Relaxed surfaces of BiAg3Te4 (I-42m)

Miller indices refer to the conventional cell with roughly a = 6.5 Å, c = 12.9 Å. A slab's termination, or an adsorbate's site, needn't be the most stable one. Unless it was free, the lattice is the bulk crystal's, which may come from another functional.

A (110) slab (9 Ag, 3 Bi and 12 Te atoms), relaxed in r2SCAN+rVV10 with the first 8 atoms held:
24
Lattice="7.8667 0 0 -2.5937 7.4269 0 0 0 25.959" pbc="T T F"
Bi 0 0 11.784
Te 0.003 2.93 11.784
Ag 2.637 3.713 11.784
Te 2.508 6.458 11.784
Te 4.017 2.733 13.948
Ag 3.933 0 14.061
Ag -1.297 3.713 14.061
Te -1.213 6.447 14.175
Bi 2.809 3.591 7.075
Te 0.012 2.883 7.153
Te 2.556 6.465 7.153
Ag 7.465 0.285 7.892
Ag 3.998 0.003 9.444
Ag 6.588 3.651 9.444
Te -1.15 6.402 9.432
Te 3.978 2.761 9.591
Bi 2.078 4.11 15.874
Te -0.387 2.138 16.277
Te 3.127 7.087 16.277
Ag -1.942 6.964 16.853
Ag 3.336 0.68 17.308
Ag 5.731 4.053 17.308
Te 0.069 5.536 18
Te 3.354 3.204 18.26

A (312) slab (18 Ag, 6 Bi and 24 Te atoms), relaxed in r2SCAN+rVV10 with the first 16 atoms held:
48
Lattice="7.8667 0 0 -2.6794 17.424 0 0 0 24.7752" pbc="T T F"
Ag 1.297 1.975 11.112
Bi 2.594 6.331 11.112
Ag 3.891 10.687 11.112
Ag 5.187 15.043 11.112
Te 6.611 2.87 11.528
Te 2.554 15.712 11.522
Te -0.171 7.157 11.619
Te 1.338 11.464 11.722
Bi 5.23 0.785 13.054
Ag 6.527 5.141 13.054
Ag -0.043 9.497 13.054
Ag 1.254 13.853 13.054
Te 5.19 10.165 13.463
Te -1.299 14.748 13.469
Te 2.466 1.611 13.56
Te 3.974 5.917 13.663
Te 1.068 14.424 7.03
Te 0.535 10.017 7.239
Te 5.294 1.232 7.743
Te 5.413 6.091 7.888
Ag 3.323 13.484 8.001
Bi 4.329 16.478 8.185
Ag 2.582 9.452 8.863
Bi 0.202 12.333 8.969
Ag 1.423 16.376 9.012
Ag -0.18 8.27 9.129
Ag 5.181 3.621 9.241
Ag -0.234 5.234 9.219
Te 2.225 3.97 9.479
Te 5.185 12.626 9.646
Te 4.766 8.117 9.732
Te -1.188 17.044 9.783
Ag 3.8 8.356 14.95
Bi 5.351 12.707 15.079
Ag -1.337 16.994 15.085
Ag 3.031 3.76 15.191
Te 0.298 4.743 15.27
Te 1.193 9.226 15.517
Te 2.634 13.61 15.469
Te 6.587 0.587 15.64
Ag 5.953 3.242 16.019
Ag 2.002 16.186 16.246
Ag 0.795 11.775 16.406
Bi 0.146 6.962 17.06
Te 5.065 7.266 17.234
Te -0.359 16.008 17.5
Te 4.222 4.654 17.559
Te -1.012 13.348 17.72

A (103) slab (9 Ag, 3 Bi and 12 Te atoms), relaxed in r2SCAN+rVV10 with the first 10 atoms held:
24
Lattice="6.4406 0 0 -3.2203 11.5965 0 0 0 24.8214" pbc="T T F"
Te -1.53 5.759 10.466
Ag 0 8.005 10.793
Te -1.69 10.117 11.207
Bi 3.22 0.865 11.683
Te 1.53 3.21 12.159
Ag 3.22 5.322 12.574
Te 1.69 7.568 12.9
Ag 3.22 9.779 13.464
Te 4.911 0.394 14.029
Ag 0 2.639 14.355
Te 1.333 4.497 7.366
Bi 3.409 6.413 7.986
Te 1.455 8.418 8.482
Ag 2.796 2.682 8.559
Te 4.972 1.451 9.386
Ag 2.725 10.515 9.502
Ag 0.232 3.702 9.779
Te -0.995 5.148 14.117
Ag 3.168 2.291 15.094
Bi 0.573 7.29 15.544
Ag 3.203 5.197 15.635
Te -1.555 9.447 15.698
Te 1.284 3.567 16.594
Te 3.368 7.621 17.079
